Relaxed structures from a DFT study of atomic H adsorbed on fluorinated monoclinic HfO2(-111), with 18.3 F per nm²

They can include metastable forms and reference structures, such as a clean host or a free molecule. Learned potentials proposed many of the starting structures, and made any amorphous part.

A slab (F48HHf36O48, net moment 1 μB), relaxed in r2SCAN+rVV10 with the first 48 atoms held:
133
Lattice="11.8704 0 0 -4.9449 11.0328 0 0 0 28" pbc="T T F"
F 9.338 1.95 5.002
F 3.736 5.632 5
F -1.868 9.308 5
F 6.496 1.331 5.55
F 0.893 5.012 5.549
F 7.156 8.689 5.55
F 2.478 2.905 5.79
F 8.741 6.584 5.793
F 3.136 10.257 5.793
F -0.059 2.375 5.91
F 6.208 6.051 5.912
F 0.603 9.726 5.913
F 7.902 3.656 6.112
F 2.297 7.333 6.113
F -3.308 11.009 6.113
F 10.588 0.273 6.436
F 4.982 3.952 6.436
F -0.624 7.63 6.437
O 4.238 0.622 6.831
Hf 9.644 2.478 6.787
O -1.368 4.301 6.831
Hf 4.039 6.155 6.787
O 4.898 7.978 6.832
Hf -1.566 9.832 6.787
Hf 6.326 0.195 7.047
Hf 0.721 3.875 7.045
Hf 6.986 7.552 7.046
Hf 3.796 2.488 7.232
Hf -1.809 6.166 7.234
Hf 4.457 9.844 7.234
F 8.348 0.873 7.5
F 2.743 4.551 7.499
F -2.862 8.229 7.502
Hf 0.484 0.349 7.714
Hf 6.749 4.027 7.713
Hf 1.143 7.705 7.713
F 1.806 2.053 7.871
O 5.873 2.157 7.941
F 8.072 5.729 7.873
O 0.267 5.835 7.941
F 2.467 9.407 7.875
O 6.533 9.512 7.942
O -0.677 2.062 8.205
O 5.588 5.74 8.205
O -0.017 9.419 8.206
O 8.494 3.226 8.455
O 2.889 6.904 8.455
O -2.716 10.583 8.455
O 3.803 2.896 9.186
O -1.767 6.617 9.16
O 4.461 10.249 9.177
O 6.61 0.207 9.496
O 0.996 3.88 9.493
O 7.253 7.557 9.457
O 0.205 0.25 9.812
O 6.452 3.906 9.797
O 0.883 7.613 9.816
Hf 5.495 1.98 10.109
Hf -0.106 5.645 10.083
Hf 6.176 9.308 10.073
O 4.211 0.425 10.287
Hf -0.328 2.317 10.293
O -1.403 4.101 10.302
Hf 5.987 5.962 10.285
O 4.877 7.763 10.284
Hf 0.374 9.668 10.299
O 9.599 1.675 10.541
Hf 8.484 3.498 10.549
O 4.012 5.355 10.496
Hf 2.932 7.144 10.513
O -1.552 9.05 10.549
Hf -2.68 10.811 10.497
Hf 8.354 0.105 10.714
Hf 2.748 3.813 10.724
Hf -2.868 7.487 10.713
O 8.115 5.586 10.894
O 1.763 1.839 10.979
O 2.404 9.198 11.042
O -3.958 9.254 11.302
O 7.206 1.879 11.404
O 1.638 5.585 11.356
O -1.168 6.533 11.624
O 5.12 10.198 11.633
O 4.477 2.911 11.697
O 5.938 6.154 12.329
O -0.287 2.529 12.352
O 0.415 9.989 12.386
O 2.666 0.014 12.618
O 3.312 7.389 12.613
O 8.891 3.579 12.662
O 2.354 3.615 12.864
O -3.239 7.286 12.859
F 0.788 7.449 12.928
O 3.077 10.927 12.883
F 0.224 0 12.959
Hf 1.451 1.752 13.03
Hf 7.683 5.344 12.988
Hf 2.149 9.079 13.142
F -0.12 4.864 13.301
F 6.2 8.517 13.316
F 5.463 1.316 13.474
Hf 7.704 1.868 13.601
F 6.403 3.614 13.55
Hf -1.214 6.896 13.55
Hf 5.172 10.561 13.567
Hf 4.333 3.277 13.664
Hf 1.879 5.614 13.75
Hf -3.63 9.186 13.8
O -1.526 8.803 13.919
O 9.725 1.388 13.969
O 3.954 5.174 14.019
Hf 4.871 6.955 14.04
Hf -0.749 10.655 13.974
Hf -1.387 3.28 14.124
F -2.374 5.397 14.312
F 3.12 1.757 14.356
F 3.944 9.157 14.399
F 0.367 2.113 14.7
F 6.609 5.896 14.668
F 0.974 9.588 14.745
F 2.573 7.184 14.857
F 8.495 3.209 15.006
F 0.14 6.514 14.991
F 6.537 10.137 15.012
F -2.719 10.601 15.007
F 7.246 0.963 15.219
F 1.753 4.451 15.242
F 8.14 8.056 15.306
F 4.987 2.777 15.562
H 4.854 1.562 15.84
F 4.646 0.51 15.858
F -0.979 3.887 15.864
F 5.065 7.438 15.857

A slab (F48HHf36O48, net moment 1 μB), relaxed in r2SCAN+rVV10 with the first 48 atoms held:
133
Lattice="11.8704 0 0 -4.9449 11.0328 0 0 0 28" pbc="T T F"
F 9.338 1.95 5.002
F 3.736 5.632 5
F -1.868 9.308 5
F 6.496 1.331 5.55
F 0.893 5.012 5.549
F 7.156 8.689 5.55
F 2.478 2.905 5.79
F 8.741 6.584 5.793
F 3.136 10.257 5.793
F -0.059 2.375 5.91
F 6.208 6.051 5.912
F 0.603 9.726 5.913
F 7.902 3.656 6.112
F 2.297 7.333 6.113
F -3.308 11.009 6.113
F 10.588 0.273 6.436
F 4.982 3.952 6.436
F -0.624 7.63 6.437
O 4.238 0.622 6.831
Hf 9.644 2.478 6.787
O -1.368 4.301 6.831
Hf 4.039 6.155 6.787
O 4.898 7.978 6.832
Hf -1.566 9.832 6.787
Hf 6.326 0.195 7.047
Hf 0.721 3.875 7.045
Hf 6.986 7.552 7.046
Hf 3.796 2.488 7.232
Hf -1.809 6.166 7.234
Hf 4.457 9.844 7.234
F 8.348 0.873 7.5
F 2.743 4.551 7.499
F -2.862 8.229 7.502
Hf 0.484 0.349 7.714
Hf 6.749 4.027 7.713
Hf 1.143 7.705 7.713
F 1.806 2.053 7.871
O 5.873 2.157 7.941
F 8.072 5.729 7.873
O 0.267 5.835 7.941
F 2.467 9.407 7.875
O 6.533 9.512 7.942
O -0.677 2.062 8.205
O 5.588 5.74 8.205
O -0.017 9.419 8.206
O 8.494 3.226 8.455
O 2.889 6.904 8.455
O -2.716 10.583 8.455
O 3.802 2.908 9.173
O -1.796 6.587 9.173
O 4.467 10.259 9.184
O 6.595 0.201 9.51
O 0.997 3.879 9.491
O 7.265 7.54 9.488
O 0.211 0.245 9.818
O 6.481 3.926 9.813
O 0.871 7.606 9.816
Hf 5.476 1.969 10.097
Hf -0.092 5.648 10.086
Hf 6.16 9.322 10.089
O 4.196 0.41 10.283
Hf -0.306 2.306 10.297
O -1.391 4.1 10.278
Hf 5.975 5.976 10.299
O 4.879 7.762 10.269
Hf 0.381 9.67 10.305
O 9.622 1.688 10.444
Hf 8.544 3.462 10.475
O 4.025 5.361 10.524
Hf 2.927 7.154 10.512
Hf -2.686 10.806 10.51
O -1.57 9.027 10.554
Hf 2.756 3.805 10.732
Hf -2.869 7.474 10.726
Hf 8.366 0.118 10.787
O 1.752 1.845 10.992
O 8.043 5.501 11.018
O 2.404 9.196 11.029
O 7.21 1.906 11.338
O 1.641 5.583 11.346
O -3.96 9.245 11.328
O -1.189 6.509 11.633
O 4.431 2.863 11.657
O 5.096 10.196 11.655
O -0.326 2.482 12.374
O 6.008 6.174 12.358
O 0.415 9.972 12.381
O 2.64 0.025 12.624
O 8.897 3.592 12.596
O 3.352 7.402 12.577
O 2.337 3.62 12.873
O -3.248 7.272 12.885
F 0.781 7.41 12.895
F 0.198 0.029 12.957
O 2.992 10.883 13.02
Hf 1.47 1.763 13.057
F 6.405 3.7 13.101
Hf 7.746 5.378 13.105
Hf 2.158 9.037 13.15
F -0.123 4.85 13.323
F 6.212 8.548 13.328
F 5.545 1.327 13.419
Hf 7.707 1.906 13.447
Hf -1.189 6.938 13.56
Hf 5.127 10.652 13.591
Hf 4.388 3.316 13.658
Hf 1.879 5.596 13.743
Hf -3.648 9.245 13.795
O 3.938 5.223 13.945
O -1.553 8.828 13.907
Hf 4.876 6.99 14.015
Hf -0.721 10.673 13.976
Hf -1.415 3.263 14.134
O 9.645 1.426 14.25
F -2.347 5.437 14.348
F 3.21 1.771 14.353
F 4.007 9.13 14.394
F 0.381 2.172 14.713
F 6.642 5.89 14.699
F 0.958 9.472 14.73
F 8.268 3.4 14.845
F 2.53 7.243 14.789
F 0.122 6.529 15.005
F 6.515 10.195 15.012
F -2.733 10.651 15
F 5.294 3.146 15.333
F 1.759 4.489 15.27
F 8.111 8.105 15.299
F 7.141 0.975 15.392
H 6.173 0.781 15.644
F 4.869 0.395 15.723
F -1.101 3.84 15.897
F 5.001 7.331 15.868

A slab (F48HHf36O48, net moment 1 μB), relaxed in r2SCAN+rVV10 with the first 48 atoms held:
133
Lattice="11.8704 0 0 -4.9449 11.0328 0 0 0 28" pbc="T T F"
F 9.338 1.95 5.002
F 3.736 5.632 5
F -1.868 9.308 5
F 6.496 1.331 5.55
F 0.893 5.012 5.549
F 7.156 8.689 5.55
F 2.478 2.905 5.79
F 8.741 6.584 5.793
F 3.136 10.257 5.793
F -0.059 2.375 5.91
F 6.208 6.051 5.912
F 0.603 9.726 5.913
F 7.902 3.656 6.112
F 2.297 7.333 6.113
F -3.308 11.009 6.113
F 10.588 0.273 6.436
F 4.982 3.952 6.436
F -0.624 7.63 6.437
O 4.238 0.622 6.831
Hf 9.644 2.478 6.787
O -1.368 4.301 6.831
Hf 4.039 6.155 6.787
O 4.898 7.978 6.832
Hf -1.566 9.832 6.787
Hf 6.326 0.195 7.047
Hf 0.721 3.875 7.045
Hf 6.986 7.552 7.046
Hf 3.796 2.488 7.232
Hf -1.809 6.166 7.234
Hf 4.457 9.844 7.234
F 8.348 0.873 7.5
F 2.743 4.551 7.499
F -2.862 8.229 7.502
Hf 0.484 0.349 7.714
Hf 6.749 4.027 7.713
Hf 1.143 7.705 7.713
F 1.806 2.053 7.871
O 5.873 2.157 7.941
F 8.072 5.729 7.873
O 0.267 5.835 7.941
F 2.467 9.407 7.875
O 6.533 9.512 7.942
O -0.677 2.062 8.205
O 5.588 5.74 8.205
O -0.017 9.419 8.206
O 8.494 3.226 8.455
O 2.889 6.904 8.455
O -2.716 10.583 8.455
O 3.811 2.913 9.174
O -1.793 6.59 9.171
O 4.472 10.271 9.171
O 6.599 0.205 9.48
O 1 3.881 9.484
O 7.261 7.556 9.476
O 0.211 0.252 9.816
O 6.476 3.929 9.816
O 0.872 7.604 9.816
Hf 5.502 1.974 10.094
Hf -0.101 5.649 10.09
Hf 6.163 9.327 10.088
O 4.21 0.42 10.274
Hf -0.291 2.312 10.297
O -1.394 4.097 10.267
Hf 5.973 5.989 10.296
O 4.87 7.775 10.263
Hf 0.368 9.667 10.296
O 9.633 1.685 10.537
Hf 8.53 3.47 10.514
O 4.026 5.362 10.537
Hf 2.926 7.149 10.511
O -1.579 9.038 10.532
Hf -2.681 10.822 10.512
Hf 8.344 0.132 10.715
Hf 2.742 3.806 10.724
Hf -2.868 7.486 10.714
O 1.764 1.848 10.989
O 8.026 5.529 10.986
O 2.419 9.209 10.984
O 7.246 1.904 11.332
O 1.641 5.579 11.341
O -3.969 9.256 11.327
O -1.173 6.542 11.636
O 5.09 10.217 11.636
O 4.43 2.862 11.654
O 6.008 6.243 12.348
O -0.259 2.556 12.351
O 0.394 9.903 12.352
O 2.639 0.029 12.606
O 8.915 3.729 12.607
O 3.312 7.412 12.601
F 0.166 0.051 12.937
O 2.367 3.614 12.869
F 6.434 3.737 12.935
O -3.237 7.302 12.854
F 0.832 7.406 12.937
O 3.028 10.975 12.854
Hf 1.49 1.752 13.082
Hf 7.757 5.44 13.083
Hf 2.15 9.116 13.084
F 5.506 1.207 13.312
F -0.112 4.899 13.313
F 6.158 8.576 13.315
Hf 4.452 3.284 13.597
Hf -1.162 6.963 13.575
Hf 5.103 10.639 13.574
Hf 1.917 5.582 13.743
Hf 7.527 1.899 13.765
Hf -3.686 9.26 13.759
O 4.005 5.163 13.93
O 9.619 1.476 13.957
Hf -1.408 3.303 14.036
Hf 4.856 6.987 14.028
O -1.6 8.83 13.974
Hf -0.749 10.655 14.034
F 3.263 1.793 14.352
F -2.358 5.509 14.378
F 3.912 9.179 14.378
F 0.345 2.128 14.691
F 6.597 5.793 14.688
F 1 9.481 14.691
F 8.338 3.379 14.913
F 2.712 7.059 14.901
F -2.896 10.74 14.914
F 5.835 2.837 14.999
F 0.162 6.554 15.014
F 6.432 10.223 15.014
F 8.012 8.108 15.248
F 7.389 0.736 15.25
F 1.732 4.455 15.251
F 4.518 0.154 15.817
F -1.084 3.834 15.817
F 5.166 7.491 15.819
H 3.792 3.645 16.123

A slab (F48HHf36O48, net moment 1 μB), relaxed in r2SCAN+rVV10 with the first 48 atoms held:
133
Lattice="11.8704 0 0 -4.9449 11.0328 0 0 0 28" pbc="T T F"
F 9.338 1.95 5.002
F 3.736 5.632 5
F -1.868 9.308 5
F 6.496 1.331 5.55
F 0.893 5.012 5.549
F 7.156 8.689 5.55
F 2.478 2.905 5.79
F 8.741 6.584 5.793
F 3.136 10.257 5.793
F -0.059 2.375 5.91
F 6.208 6.051 5.912
F 0.603 9.726 5.913
F 7.902 3.656 6.112
F 2.297 7.333 6.113
F -3.308 11.009 6.113
F 10.588 0.273 6.436
F 4.982 3.952 6.436
F -0.624 7.63 6.437
O 4.238 0.622 6.831
Hf 9.644 2.478 6.787
O -1.368 4.301 6.831
Hf 4.039 6.155 6.787
O 4.898 7.978 6.832
Hf -1.566 9.832 6.787
Hf 6.326 0.195 7.047
Hf 0.721 3.875 7.045
Hf 6.986 7.552 7.046
Hf 3.796 2.488 7.232
Hf -1.809 6.166 7.234
Hf 4.457 9.844 7.234
F 8.348 0.873 7.5
F 2.743 4.551 7.499
F -2.862 8.229 7.502
Hf 0.484 0.349 7.714
Hf 6.749 4.027 7.713
Hf 1.143 7.705 7.713
F 1.806 2.053 7.871
O 5.873 2.157 7.941
F 8.072 5.729 7.873
O 0.267 5.835 7.941
F 2.467 9.407 7.875
O 6.533 9.512 7.942
O -0.677 2.062 8.205
O 5.588 5.74 8.205
O -0.017 9.419 8.206
O 8.494 3.226 8.455
O 2.889 6.904 8.455
O -2.716 10.583 8.455
O 3.811 2.916 9.169
O -1.794 6.59 9.176
O 4.473 10.268 9.171
O 6.601 0.201 9.476
O 0.994 3.882 9.479
O 7.265 7.558 9.485
O 0.212 0.249 9.816
O 6.477 3.93 9.815
O 0.87 7.606 9.816
Hf 5.503 1.972 10.086
Hf -0.103 5.651 10.095
Hf 6.164 9.327 10.09
O 4.21 0.42 10.263
Hf -0.293 2.312 10.296
O -1.395 4.097 10.274
Hf 5.974 5.989 10.297
O 4.871 7.774 10.267
Hf 0.368 9.666 10.297
O 9.631 1.683 10.533
Hf 8.529 3.467 10.512
O 4.028 5.362 10.537
Hf 2.925 7.148 10.513
O -1.579 9.039 10.537
Hf -2.679 10.826 10.511
Hf 8.343 0.13 10.714
Hf 2.738 3.809 10.714
Hf -2.863 7.484 10.726
O 1.759 1.853 10.984
O 8.03 5.526 10.989
O 2.421 9.207 10.986
O 7.241 1.901 11.327
O 1.64 5.582 11.333
O -3.964 9.256 11.341
O 4.43 2.861 11.636
O 5.092 10.219 11.636
O -1.175 6.538 11.654
O 0.403 9.92 12.349
O -0.265 2.549 12.352
O 6.007 6.234 12.351
O 2.652 0.057 12.601
O 8.905 3.706 12.606
O 3.31 7.406 12.607
F 0.171 0.051 12.936
O 2.368 3.619 12.853
F 6.431 3.729 12.936
O -3.237 7.292 12.871
F 0.828 7.415 12.935
O 3.029 10.979 12.854
Hf 1.49 1.76 13.084
Hf 7.755 5.429 13.083
Hf 2.152 9.117 13.084
F 5.498 1.221 13.314
F -0.099 4.886 13.312
F 6.153 8.576 13.312
Hf 4.443 3.283 13.573
Hf -1.153 6.962 13.598
Hf 5.103 10.641 13.574
Hf -3.69 9.26 13.744
Hf 7.524 1.905 13.758
Hf 1.922 5.576 13.764
O -1.6 8.841 13.934
O 9.61 1.475 13.974
Hf -1.409 3.3 14.034
O 4.014 5.154 13.956
Hf 4.858 6.981 14.036
Hf -0.749 10.664 14.028
F 3.253 1.824 14.378
F -2.341 5.469 14.352
F 3.908 9.186 14.378
F 0.34 2.126 14.691
F 6.61 5.805 14.691
F 0.992 9.471 14.688
F 8.314 3.386 14.914
F 2.733 7.057 14.913
F -2.895 10.74 14.9
F 5.772 2.869 15.013
F 0.23 6.516 15
F 6.428 10.232 15.013
F 7.352 0.754 15.248
F 1.784 4.415 15.25
F 7.994 8.133 15.252
F 4.503 0.134 15.82
F -1.087 3.832 15.817
F 5.182 7.512 15.817
H -1.823 7.31 16.115
